Relaxed structures from a DFT study of Ni on Se's site in free-standing monolayer 2H-WSe2

They can include metastable forms and reference structures, such as a clean host or a free molecule. Learned potentials proposed many of the starting structures, and made any amorphous part.

A slab (NiSe71W36, charge +2, net moment 2 μB), relaxed in r2SCAN+rVV10:
108
Lattice="19.7951 0 0 -9.8975 17.143 0 0 0 19" pbc="T T F"
Se 0 1.904 7.77
Se 3.306 1.908 7.818
Se 16.49 1.909 7.817
Se -1.657 4.766 7.814
Se 1.657 4.768 7.81
Se -8.247 16.182 7.816
Se 8.246 16.181 7.811
Se 6.598 1.91 7.88
Se 9.898 1.907 7.886
Se 13.198 1.911 7.879
Se 4.952 4.763 7.874
Se 8.251 4.762 7.89
Se 11.545 4.762 7.891
Se 14.844 4.763 7.876
Se -3.305 7.615 7.878
Se 0 7.624 7.866
Se 3.306 7.616 7.878
Se 6.601 7.62 7.889
Se 9.898 7.618 7.891
Se 13.196 7.62 7.89
Se -4.951 10.475 7.885
Se -1.651 10.477 7.882
Se 1.651 10.477 7.881
Se 4.951 10.475 7.884
Se 8.249 10.473 7.889
Se 11.548 10.472 7.89
Se -6.603 13.33 7.88
Se -3.3 13.331 7.883
Se 0 13.334 7.881
Se 3.3 13.332 7.882
Se 6.604 13.329 7.879
Se 9.898 13.33 7.873
Se -4.944 16.188 7.866
Se -1.648 16.192 7.884
Se 1.648 16.192 7.883
Se 4.944 16.188 7.866
W -0.005 0.016 9.45
W 1.631 2.855 9.45
W 3.278 0.01 9.506
W 6.589 0.005 9.543
W 13.205 0.005 9.542
W 16.521 0.011 9.504
W -1.63 2.849 9.451
W 4.924 2.853 9.532
W 14.872 2.852 9.532
W -3.281 5.694 9.531
W 0.002 5.685 9.502
W 3.282 5.694 9.529
W -1.651 8.563 9.541
W 1.651 8.563 9.54
W 0.001 11.429 9.549
W -8.258 14.309 9.531
W -4.957 14.291 9.543
W -1.65 14.285 9.55
W 1.65 14.285 9.549
W 4.957 14.29 9.541
W 8.258 14.31 9.53
W 9.898 0.005 9.553
W 8.246 2.854 9.554
W 11.55 2.854 9.554
W 6.596 5.712 9.552
W 9.899 5.717 9.56
W 13.2 5.712 9.553
W -4.945 8.57 9.554
W 4.948 8.571 9.552
W 8.25 8.569 9.559
W 11.546 8.569 9.56
W -6.598 11.431 9.553
W -3.302 11.426 9.552
W 3.302 11.427 9.551
W 6.598 11.429 9.552
W 9.898 11.432 9.552
Ni 0.01 1.894 11.055
Se 3.221 1.902 11.173
Se 6.573 1.907 11.209
Se 9.898 1.904 11.224
Se 13.223 1.907 11.209
Se 16.575 1.9 11.173
Se -1.606 4.698 11.174
Se 1.609 4.701 11.176
Se 4.932 4.753 11.204
Se 8.244 4.759 11.223
Se 11.552 4.758 11.223
Se 14.864 4.752 11.204
Se -3.288 7.596 11.208
Se 0 7.588 11.191
Se 3.29 7.596 11.206
Se 6.593 7.616 11.222
Se 9.898 7.619 11.23
Se 13.203 7.616 11.223
Se -4.948 10.476 11.223
Se -1.648 10.467 11.213
Se 1.649 10.467 11.213
Se 4.948 10.476 11.221
Se 8.248 10.481 11.222
Se 11.547 10.481 11.222
Se -3.307 13.338 11.214
Se 0 13.333 11.218
Se 3.307 13.338 11.213
Se -6.613 13.353 11.208
Se 6.613 13.352 11.206
Se 9.897 13.351 11.204
Se -4.975 16.205 11.196
Se -1.657 16.194 11.214
Se 1.658 16.193 11.214
Se 4.976 16.205 11.193
Se -8.284 16.257 11.174
Se 8.281 16.255 11.176

A slab (NiSe71W36, charge +2), relaxed in r2SCAN+rVV10:
108
Lattice="19.7951 0 0 -9.8975 17.143 0 0 0 19" pbc="T T F"
Se 0.001 1.908 7.765
Se 3.317 1.903 7.808
Se 16.479 1.904 7.809
Se -1.652 4.762 7.822
Se 1.653 4.764 7.82
Se -8.258 16.182 7.824
Se 8.257 16.181 7.823
Se 6.598 1.908 7.88
Se 9.899 1.912 7.887
Se 13.198 1.908 7.88
Se 4.952 4.769 7.876
Se 8.254 4.763 7.892
Se 11.542 4.763 7.892
Se 14.845 4.769 7.877
Se -3.307 7.614 7.885
Se 0.001 7.628 7.873
Se 3.308 7.614 7.885
Se 6.597 7.621 7.895
Se 9.899 7.626 7.897
Se 13.199 7.62 7.896
Se -4.951 10.48 7.893
Se -1.648 10.473 7.889
Se 1.648 10.474 7.889
Se 4.953 10.48 7.893
Se 8.252 10.474 7.896
Se 11.544 10.475 7.897
Se -6.601 13.329 7.883
Se -3.303 13.329 7.887
Se 0.001 13.335 7.886
Se 3.304 13.328 7.887
Se 6.602 13.33 7.883
Se 9.899 13.335 7.881
Se -4.945 16.191 7.868
Se -1.644 16.188 7.884
Se 1.644 16.189 7.884
Se 4.946 16.191 7.868
W 1.644 2.832 9.445
W 18.153 2.829 9.446
W -0.001 0.043 9.46
W 3.272 0.013 9.505
W 6.597 0.001 9.543
W 13.199 -0.001 9.542
W 16.525 0.013 9.504
W 4.926 2.86 9.531
W 14.869 2.86 9.531
W -3.277 5.69 9.535
W 0 5.695 9.511
W 3.278 5.69 9.535
W -1.654 8.558 9.549
W 1.656 8.559 9.549
W -8.25 14.309 9.536
W -4.957 14.296 9.545
W 4.957 14.296 9.545
W 8.251 14.307 9.536
W 9.898 0.009 9.553
W 8.242 2.853 9.555
W 11.555 2.854 9.555
W 6.6 5.71 9.556
W 9.898 5.723 9.563
W 13.196 5.709 9.556
W -4.946 8.576 9.56
W 4.946 8.576 9.56
W 8.245 8.569 9.566
W 11.551 8.57 9.566
W -3.295 11.424 9.558
W 0 11.432 9.555
W 3.297 11.424 9.557
W 6.605 11.432 9.56
W 9.897 11.439 9.56
W 13.192 11.432 9.561
W -1.654 14.283 9.553
W 1.656 14.284 9.552
Ni 0.005 1.972 11.067
Se 3.232 1.897 11.174
Se 6.571 1.905 11.209
Se 9.899 1.908 11.224
Se 13.225 1.904 11.208
Se 16.563 1.897 11.175
Se -1.603 4.684 11.175
Se 1.604 4.685 11.175
Se 4.934 4.754 11.207
Se 8.247 4.757 11.226
Se 11.549 4.757 11.226
Se 14.863 4.753 11.208
Se -3.292 7.592 11.214
Se 0.001 7.592 11.202
Se 3.293 7.592 11.214
Se 6.59 7.614 11.228
Se 9.898 7.623 11.235
Se 13.206 7.613 11.228
Se -4.948 10.482 11.228
Se -1.645 10.465 11.221
Se 1.646 10.466 11.22
Se 4.95 10.482 11.227
Se 8.251 10.482 11.23
Se 11.544 10.482 11.23
Se -3.31 13.338 11.218
Se 0.001 13.338 11.221
Se 3.311 13.337 11.218
Se -6.609 13.355 11.215
Se 6.609 13.356 11.214
Se 9.898 13.361 11.21
Se -4.975 16.212 11.194
Se -1.654 16.193 11.216
Se 1.654 16.193 11.216
Se 4.977 16.212 11.194
Se -8.289 16.264 11.176
Se 8.287 16.262 11.176

A slab (NiSe71W36, charge +1, net moment 1 μB), relaxed in r2SCAN+rVV10:
108
Lattice="19.7951 0 0 -9.8975 17.143 0 0 0 19" pbc="T T F"
Se 0.001 1.904 7.764
Se 3.318 1.904 7.809
Se 16.479 1.904 7.809
Se -1.656 4.764 7.83
Se 1.655 4.765 7.829
Se -8.256 16.181 7.827
Se 8.256 16.18 7.825
Se 6.602 1.909 7.883
Se 9.898 1.908 7.892
Se 13.194 1.908 7.882
Se 4.953 4.767 7.881
Se 8.252 4.765 7.896
Se 11.544 4.765 7.896
Se 14.843 4.767 7.88
Se -3.305 7.617 7.89
Se 0 7.628 7.877
Se 3.305 7.616 7.89
Se 6.6 7.622 7.9
Se 9.898 7.623 7.903
Se 13.196 7.622 7.9
Se -4.951 10.476 7.899
Se -1.65 10.474 7.895
Se 1.651 10.474 7.894
Se 4.952 10.476 7.898
Se 8.25 10.475 7.901
Se 11.546 10.476 7.902
Se -6.602 13.329 7.888
Se -3.3 13.328 7.891
Se 0 13.331 7.892
Se 3.301 13.328 7.89
Se 6.603 13.329 7.887
Se 9.898 13.331 7.887
Se -4.944 16.186 7.873
Se -1.646 16.188 7.887
Se 1.646 16.188 7.887
Se 4.945 16.186 7.872
W 1.643 2.827 9.447
W 18.154 2.825 9.449
W -0.001 0.039 9.457
W 3.274 0.016 9.505
W 6.595 0.002 9.545
W 13.2 0.001 9.544
W 16.523 0.016 9.504
W 4.928 2.856 9.532
W 14.868 2.855 9.531
W -3.285 5.695 9.539
W 0 5.696 9.514
W 3.285 5.693 9.539
W -8.252 14.309 9.539
W -4.956 14.289 9.548
W 4.956 14.289 9.547
W 8.253 14.308 9.539
W 9.898 0.003 9.555
W 8.245 2.857 9.557
W 11.552 2.857 9.557
W 6.597 5.711 9.559
W 9.898 5.718 9.566
W 13.198 5.711 9.559
W -4.946 8.571 9.564
W -1.651 8.559 9.554
W 1.651 8.56 9.554
W 4.946 8.571 9.564
W 8.248 8.572 9.569
W 11.548 8.572 9.57
W -6.601 11.433 9.565
W -3.299 11.426 9.562
W 0 11.427 9.56
W 3.3 11.426 9.561
W 6.602 11.433 9.564
W 9.897 11.434 9.564
W -1.652 14.285 9.556
W 1.653 14.285 9.556
Ni 0.005 1.964 11.064
Se 3.235 1.898 11.176
Se 6.575 1.905 11.209
Se 9.899 1.905 11.223
Se 13.221 1.904 11.208
Se 16.561 1.897 11.175
Se -1.608 4.686 11.174
Se 1.607 4.687 11.174
Se 14.861 4.75 11.209
Se 4.935 4.75 11.209
Se 8.245 4.758 11.227
Se 11.551 4.758 11.227
Se -3.291 7.594 11.218
Se 0 7.59 11.206
Se 3.291 7.594 11.217
Se 6.593 7.614 11.23
Se 9.898 7.62 11.236
Se 13.202 7.614 11.23
Se -4.948 10.478 11.23
Se -1.647 10.466 11.224
Se 1.649 10.466 11.223
Se 4.949 10.478 11.23
Se 8.249 10.483 11.233
Se 11.546 10.483 11.233
Se -3.307 13.339 11.221
Se 0.001 13.335 11.223
Se 3.308 13.339 11.22
Se -6.61 13.356 11.217
Se 6.61 13.356 11.216
Se 9.898 13.358 11.212
Se -4.976 16.209 11.194
Se -1.656 16.193 11.218
Se 1.657 16.194 11.218
Se 4.977 16.209 11.192
Se -8.286 16.266 11.174
Se 8.285 16.263 11.173

A slab (NiSe71W36, charge +1, net moment 3 μB), relaxed in r2SCAN+rVV10:
108
Lattice="19.7951 0 0 -9.8975 17.143 0 0 0 19" pbc="T T F"
Se 0.017 1.895 7.79
Se 3.315 1.9 7.835
Se 1.662 4.83 7.768
Se 8.195 16.146 7.768
Se -8.236 16.181 7.835
Se 6.602 1.911 7.886
Se 9.902 1.91 7.896
Se 13.209 1.914 7.894
Se 16.516 1.91 7.853
Se -1.644 4.742 7.854
Se 4.961 4.77 7.862
Se 8.262 4.761 7.892
Se 11.559 4.758 7.903
Se 14.857 4.756 7.897
Se -3.3 7.604 7.894
Se -0.01 7.642 7.861
Se 3.31 7.641 7.862
Se 6.608 7.62 7.877
Se 9.908 7.613 7.892
Se 13.206 7.611 7.903
Se -4.951 10.471 7.896
Se -1.659 10.484 7.887
Se 1.641 10.487 7.873
Se 4.944 10.479 7.869
Se 8.252 10.468 7.877
Se 11.555 10.465 7.891
Se -6.602 13.329 7.886
Se -3.308 13.334 7.896
Se -0.014 13.342 7.885
Se 3.286 13.336 7.873
Se 6.585 13.313 7.862
Se 9.897 13.32 7.862
Se -4.945 16.189 7.879
Se -1.654 16.199 7.896
Se 1.639 16.195 7.888
Se 4.924 16.188 7.861
W 1.655 2.97 9.427
W 9.801 17.083 9.427
W 3.291 0.005 9.522
W 13.195 0.001 9.547
W -1.584 2.818 9.504
W 4.933 2.871 9.529
W 0.023 5.714 9.502
W 3.29 5.721 9.51
W 6.601 5.717 9.543
W -1.651 8.572 9.547
W 1.65 8.574 9.529
W 4.954 8.58 9.537
W -0.004 11.435 9.548
W 3.295 11.431 9.539
W 6.594 11.42 9.537
W 9.897 11.426 9.543
W 1.642 14.286 9.549
W 4.947 14.284 9.529
W 8.237 14.291 9.51
W 11.528 14.294 9.528
W 6.61 17.124 9.502
W 6.583 0.007 9.555
W 9.896 0.007 9.561
W 14.883 2.848 9.553
W 8.246 2.858 9.56
W 11.556 2.852 9.566
W -3.273 5.687 9.553
W 9.907 5.715 9.564
W 13.211 5.706 9.569
W -4.94 8.567 9.565
W 8.252 8.57 9.55
W 11.551 8.564 9.563
W -6.6 11.43 9.559
W -3.306 11.427 9.56
W -4.962 14.296 9.555
W -1.659 14.291 9.559
Ni 0.199 1.789 10.962
Se 3.215 1.934 11.165
Se 6.569 1.917 11.213
Se 9.896 1.907 11.23
Se 13.226 1.899 11.22
Se 16.584 1.871 11.187
Se -1.577 4.702 11.186
Se 14.874 4.746 11.226
Se 1.633 4.763 11.183
Se 4.932 4.773 11.192
Se 8.244 4.766 11.221
Se 11.556 4.756 11.232
Se -3.28 7.597 11.22
Se 0.006 7.608 11.191
Se 3.298 7.616 11.19
Se 6.595 7.621 11.21
Se 9.896 7.62 11.228
Se 13.206 7.615 11.232
Se -4.952 10.477 11.23
Se -1.647 10.475 11.218
Se 1.649 10.472 11.205
Se 4.944 10.479 11.207
Se 8.245 10.479 11.21
Se 11.542 10.479 11.221
Se -3.312 13.339 11.222
Se -0.005 13.336 11.22
Se 3.303 13.336 11.205
Se 6.6 13.336 11.19
Se 9.88 13.343 11.192
Se -6.624 13.353 11.213
Se -4.976 16.207 11.214
Se -1.66 16.2 11.223
Se 1.652 16.189 11.218
Se 4.961 16.191 11.191
Se 8.239 16.205 11.184
Se -8.315 16.25 11.165

A slab (NiSe71W36), relaxed in r2SCAN+rVV10:
108
Lattice="19.7951 0 0 -9.8975 17.143 0 0 0 19" pbc="T T F"
Se 0.001 1.904 7.756
Se 3.309 1.912 7.828
Se 16.488 1.912 7.831
Se -1.661 4.765 7.83
Se 1.66 4.767 7.829
Se -8.25 16.178 7.829
Se 8.25 16.178 7.829
Se 6.601 1.909 7.895
Se 9.898 1.907 7.909
Se 13.195 1.909 7.895
Se 4.952 4.764 7.893
Se 8.25 4.763 7.91
Se 11.546 4.763 7.911
Se 14.843 4.764 7.894
Se -3.304 7.618 7.895
Se 0 7.624 7.883
Se 3.304 7.618 7.895
Se 6.6 7.619 7.91
Se 9.898 7.619 7.916
Se 13.195 7.619 7.911
Se -4.951 10.474 7.909
Se -1.651 10.477 7.9
Se 1.652 10.477 7.9
Se 4.951 10.474 7.909
Se 8.248 10.474 7.91
Se 11.547 10.474 7.911
Se -6.601 13.329 7.895
Se -3.299 13.331 7.9
Se 0 13.333 7.904
Se 3.299 13.331 7.9
Se 6.601 13.329 7.895
Se 9.898 13.329 7.893
Se -4.944 16.187 7.883
Se -1.647 16.191 7.9
Se 1.648 16.191 7.9
Se 4.944 16.188 7.883
W 0 0.045 9.453
W 3.273 0.015 9.512
W 16.522 0.014 9.512
W -1.608 2.833 9.455
W 1.612 2.835 9.452
W 4.928 2.852 9.544
W 14.867 2.851 9.544
W -3.284 5.699 9.544
W 0 5.683 9.512
W 3.284 5.699 9.544
W -8.254 14.306 9.544
W 8.254 14.306 9.544
W 6.593 0.004 9.556
W 9.897 -0.001 9.569
W 13.203 0.004 9.557
W 8.242 2.856 9.572
W 11.554 2.856 9.572
W 6.595 5.712 9.57
W 9.898 5.713 9.579
W 13.201 5.712 9.571
W -4.945 8.566 9.572
W -1.65 8.564 9.557
W 1.65 8.564 9.556
W 4.945 8.566 9.571
W 8.247 8.572 9.579
W 11.548 8.572 9.579
W -6.601 11.434 9.572
W -3.299 11.428 9.569
W 0 11.425 9.566
W 3.299 11.428 9.569
W 6.601 11.434 9.572
W 9.897 11.433 9.571
W -4.955 14.288 9.556
W -1.652 14.287 9.566
W 1.652 14.287 9.566
W 4.955 14.288 9.556
Ni 0.008 1.903 11.086
Se 3.214 1.903 11.175
Se 6.572 1.904 11.223
Se 9.898 1.903 11.234
Se 13.224 1.904 11.223
Se 16.582 1.902 11.176
Se -1.605 4.688 11.176
Se 1.605 4.688 11.175
Se 4.928 4.75 11.217
Se 14.867 4.749 11.218
Se 8.241 4.758 11.239
Se 11.554 4.758 11.239
Se -3.286 7.595 11.223
Se 0 7.583 11.201
Se 3.286 7.595 11.222
Se 6.592 7.615 11.239
Se 9.897 7.619 11.244
Se 13.203 7.615 11.24
Se -4.948 10.476 11.235
Se -1.648 10.466 11.229
Se 1.648 10.466 11.229
Se 4.948 10.476 11.234
Se 8.248 10.484 11.239
Se 11.547 10.484 11.239
Se -3.307 13.339 11.229
Se 0 13.333 11.229
Se 3.307 13.339 11.229
Se -6.612 13.356 11.223
Se 6.612 13.356 11.223
Se 9.898 13.357 11.217
Se -4.98 16.208 11.201
Se -1.659 16.194 11.229
Se 1.659 16.194 11.229
Se 4.98 16.208 11.201
Se -8.289 16.266 11.175
Se 8.289 16.264 11.175

A slab (NiSe71W36, net moment 2 μB), relaxed in r2SCAN+rVV10:
108
Lattice="19.7951 0 0 -9.8975 17.143 0 0 0 19" pbc="T T F"
Se 0 1.928 7.774
Se 3.372 1.881 7.763
Se 16.424 1.881 7.763
Se -1.654 4.774 7.84
Se 1.654 4.772 7.84
Se 6.624 1.901 7.861
Se 9.898 1.9 7.873
Se 13.172 1.901 7.861
Se 4.962 4.772 7.865
Se 8.255 4.771 7.88
Se 11.54 4.771 7.88
Se 14.834 4.773 7.865
Se -3.306 7.618 7.892
Se 0 7.618 7.891
Se 3.307 7.618 7.892
Se 6.604 7.633 7.897
Se 9.898 7.635 7.9
Se 13.191 7.633 7.897
Se -4.956 10.48 7.905
Se -1.651 10.465 7.901
Se 1.652 10.465 7.902
Se 4.956 10.479 7.905
Se 8.252 10.491 7.909
Se 11.543 10.491 7.909
Se -6.61 13.34 7.896
Se -3.298 13.319 7.891
Se 0.001 13.316 7.892
Se 3.299 13.319 7.892
Se 6.611 13.341 7.896
Se 9.898 13.351 7.905
Se -8.27 16.206 7.858
Se -4.935 16.171 7.863
Se -1.642 16.175 7.874
Se 1.643 16.175 7.874
Se 4.936 16.172 7.864
Se 8.271 16.207 7.859
W 1.745 2.788 9.42
W 18.051 2.791 9.42
W 3.306 0.025 9.498
W 16.491 0.025 9.499
W 0.002 0.106 9.5
W 4.956 2.848 9.508
W 14.84 2.848 9.508
W 8.255 2.858 9.538
W 11.541 2.858 9.538
W 0 5.692 9.527
W 3.302 5.693 9.533
W 6.603 5.714 9.546
W 13.192 5.714 9.545
W 16.493 5.694 9.532
W -4.948 14.285 9.549
W 4.949 14.285 9.549
W -3.292 17.139 9.529
W 0.001 17.137 9.539
W 3.293 17.139 9.529
W 9.898 5.72 9.553
W -4.949 8.569 9.565
W -1.651 8.554 9.561
W 1.651 8.554 9.561
W 4.949 8.569 9.565
W 8.25 8.581 9.568
W 11.546 8.581 9.568
W -6.602 11.442 9.571
W -3.299 11.423 9.565
W 0 11.416 9.564
W 3.3 11.423 9.566
W 6.602 11.442 9.571
W 9.898 11.449 9.575
W -8.251 14.324 9.556
W -1.648 14.279 9.551
W 1.649 14.279 9.551
W 8.252 14.324 9.556
Ni 0.001 2.209 10.981
Se 3.295 1.89 11.177
Se 6.595 1.903 11.189
Se 9.898 1.901 11.204
Se 13.201 1.903 11.189
Se 16.501 1.891 11.177
Se -1.634 4.662 11.166
Se 1.633 4.661 11.166
Se 4.951 4.741 11.193
Se 14.845 4.741 11.193
Se 8.248 4.757 11.211
Se 11.547 4.757 11.211
Se -3.297 7.585 11.218
Se 0 7.581 11.214
Se 3.297 7.585 11.218
Se 6.599 7.612 11.224
Se 9.898 7.62 11.229
Se 13.197 7.612 11.224
Se -4.95 10.476 11.232
Se -1.65 10.461 11.228
Se 1.65 10.461 11.228
Se 4.951 10.476 11.232
Se 8.249 10.489 11.237
Se 11.547 10.489 11.237
Se -3.3 13.336 11.22
Se 0 13.33 11.22
Se 3.301 13.337 11.22
Se -6.605 13.365 11.224
Se 6.606 13.365 11.224
Se 9.898 13.375 11.227
Se -4.958 16.206 11.186
Se -1.651 16.192 11.206
Se 1.652 16.192 11.206
Se 4.959 16.206 11.186
Se -8.268 16.295 11.181
Se 8.27 16.295 11.181

A slab (NiSe71W36, charge +1, net moment 1 μB), relaxed in HSE06:
108
Lattice="19.7233 0 0 -9.8616 17.0809 0 0 0 19" pbc="T T F"
Se 0 1.903 7.699
Se 3.29 1.914 7.785
Se 6.575 1.905 7.846
Se 13.149 1.906 7.846
Se 16.434 1.914 7.786
Se -1.658 4.735 7.792
Se 1.657 4.734 7.792
Se 4.935 4.749 7.847
Se 14.788 4.749 7.847
Se -3.293 7.586 7.85
Se 0 7.588 7.841
Se -6.582 13.283 7.849
Se -3.289 13.282 7.85
Se -8.232 16.125 7.79
Se -4.928 16.131 7.834
Se -1.642 16.133 7.848
Se 1.643 16.133 7.848
Se 4.929 16.131 7.835
Se 8.233 16.126 7.791
Se 9.862 1.903 7.857
Se 8.22 4.749 7.86
Se 11.503 4.749 7.86
Se 3.293 7.585 7.851
Se 6.577 7.593 7.863
Se 9.861 7.593 7.867
Se 13.146 7.593 7.862
Se -4.935 10.436 7.861
Se -1.646 10.435 7.852
Se 1.647 10.435 7.852
Se 4.936 10.436 7.862
Se 8.22 10.438 7.864
Se 11.503 10.438 7.863
Se 0.001 13.283 7.853
Se 3.29 13.282 7.851
Se 6.583 13.284 7.851
Se 9.861 13.283 7.851
W 0.002 0.073 9.4
W -1.596 2.81 9.406
W 1.596 2.808 9.406
W 3.255 0.022 9.46
W 6.568 0.006 9.503
W 9.862 0.001 9.513
W 13.156 0.006 9.503
W 16.469 0.023 9.461
W 4.909 2.845 9.497
W 8.212 2.848 9.518
W 11.512 2.849 9.518
W 14.814 2.846 9.497
W -0.001 5.648 9.466
W -3.276 5.674 9.5
W 3.274 5.672 9.501
W 6.572 5.692 9.521
W 9.861 5.694 9.527
W 13.151 5.693 9.52
W -4.929 8.534 9.522
W -1.645 8.529 9.507
W 1.645 8.529 9.508
W 4.928 8.533 9.523
W 8.217 8.542 9.529
W 11.506 8.542 9.529
W -6.579 11.394 9.522
W -3.288 11.386 9.516
W 0 11.381 9.513
W 3.288 11.386 9.517
W 6.579 11.394 9.523
W 9.862 11.393 9.523
W -4.939 14.238 9.504
W -1.647 14.236 9.511
W 1.648 14.236 9.511
W 4.94 14.239 9.506
W -8.227 14.257 9.5
W 8.228 14.259 9.502
Se 3.211 1.893 11.126
Se 16.513 1.895 11.127
Se -1.603 4.671 11.127
Se 1.6 4.668 11.128
Se 0 7.55 11.148
Se -8.252 16.211 11.123
Se -4.962 16.152 11.144
Se 4.963 16.153 11.145
Se 8.255 16.214 11.125
Se 6.552 1.897 11.168
Se 9.862 1.897 11.177
Se 13.172 1.898 11.168
Se 4.917 4.734 11.169
Se 8.213 4.741 11.185
Se 11.51 4.742 11.185
Se 14.806 4.735 11.169
Se -3.276 7.569 11.172
Se 3.275 7.568 11.172
Se 6.57 7.588 11.187
Se 9.862 7.592 11.191
Se 13.154 7.588 11.187
Se -4.93 10.439 11.18
Se -1.642 10.428 11.174
Se 1.642 10.428 11.174
Se 4.93 10.439 11.181
Se 8.218 10.446 11.188
Se 11.505 10.446 11.188
Se -6.585 13.308 11.171
Se -3.294 13.291 11.172
Se 0 13.285 11.171
Se 3.295 13.292 11.173
Se 6.587 13.309 11.172
Se 9.862 13.307 11.171
Se -1.652 16.136 11.17
Se 1.653 16.136 11.171
Ni -0.003 1.869 11.301

A slab (NiSe71W36), relaxed in HSE06:
108
Lattice="19.7233 0 0 -9.8616 17.0809 0 0 0 19" pbc="T T F"
Se 0 1.898 7.764
Se 3.294 1.906 7.833
Se 16.43 1.906 7.833
Se -1.655 4.746 7.833
Se 1.654 4.747 7.832
Se -8.221 16.122 7.833
Se 8.222 16.121 7.833
Se 6.575 1.902 7.895
Se 9.861 1.901 7.908
Se 13.148 1.902 7.895
Se 4.933 4.746 7.894
Se 8.219 4.746 7.91
Se 11.504 4.746 7.91
Se 14.789 4.746 7.894
Se -3.292 7.589 7.895
Se 0 7.596 7.883
Se 3.292 7.59 7.895
Se 6.576 7.592 7.91
Se 9.862 7.591 7.916
Se 13.147 7.592 7.91
Se -4.934 10.436 7.908
Se -1.645 10.439 7.899
Se 1.646 10.439 7.899
Se 4.934 10.437 7.908
Se 8.219 10.436 7.91
Se 11.504 10.436 7.91
Se -6.578 13.281 7.895
Se -3.287 13.282 7.899
Se 0 13.285 7.902
Se 3.287 13.283 7.899
Se 6.578 13.282 7.895
Se 9.862 13.281 7.894
Se -4.926 16.129 7.882
Se -1.642 16.133 7.899
Se 1.641 16.133 7.899
Se 4.927 16.129 7.882
W 0.001 0.046 9.453
W 3.262 0.014 9.509
W 16.462 0.014 9.509
W -1.602 2.823 9.455
W 1.603 2.824 9.453
W 4.91 2.842 9.542
W 14.813 2.842 9.541
W -3.273 5.678 9.542
W -0.001 5.664 9.509
W 3.272 5.678 9.542
W -8.224 14.254 9.542
W 8.225 14.254 9.542
W 6.569 0.003 9.552
W 9.861 0 9.564
W 13.155 0.003 9.552
W 8.211 2.846 9.568
W 11.512 2.846 9.567
W 6.57 5.691 9.567
W 9.861 5.692 9.575
W 13.153 5.691 9.567
W -4.927 8.535 9.568
W -1.644 8.533 9.552
W 1.644 8.533 9.552
W 4.927 8.535 9.568
W 8.217 8.541 9.575
W 11.507 8.541 9.575
W -6.577 11.393 9.567
W -3.287 11.387 9.564
W 0 11.384 9.561
W 3.287 11.387 9.564
W 6.577 11.393 9.568
W 9.862 11.392 9.567
W -4.937 14.236 9.552
W -1.646 14.235 9.561
W 1.647 14.235 9.561
W 4.937 14.237 9.552
Ni 0.005 1.897 11.132
Se 3.203 1.894 11.169
Se 6.548 1.897 11.216
Se 9.861 1.896 11.226
Se 13.175 1.897 11.215
Se 16.519 1.895 11.17
Se -1.6 4.674 11.17
Se 1.599 4.674 11.17
Se 4.91 4.733 11.211
Se 8.211 4.741 11.232
Se 11.512 4.741 11.232
Se 14.813 4.733 11.211
Se -3.274 7.569 11.216
Se 0 7.556 11.194
Se 3.274 7.569 11.215
Se 6.568 7.587 11.232
Se 9.862 7.591 11.236
Se 13.155 7.587 11.232
Se -4.93 10.439 11.226
Se -1.642 10.429 11.22
Se 1.642 10.429 11.22
Se 4.93 10.439 11.226
Se 8.218 10.446 11.232
Se 11.505 10.446 11.232
Se -6.587 13.308 11.215
Se -3.294 13.291 11.22
Se 0 13.285 11.221
Se 3.295 13.291 11.22
Se 6.587 13.308 11.216
Se 9.862 13.308 11.211
Se -4.961 16.149 11.194
Se -1.653 16.135 11.22
Se 1.653 16.135 11.22
Se 4.961 16.149 11.194
Se -8.257 16.206 11.169
Se 8.257 16.205 11.17
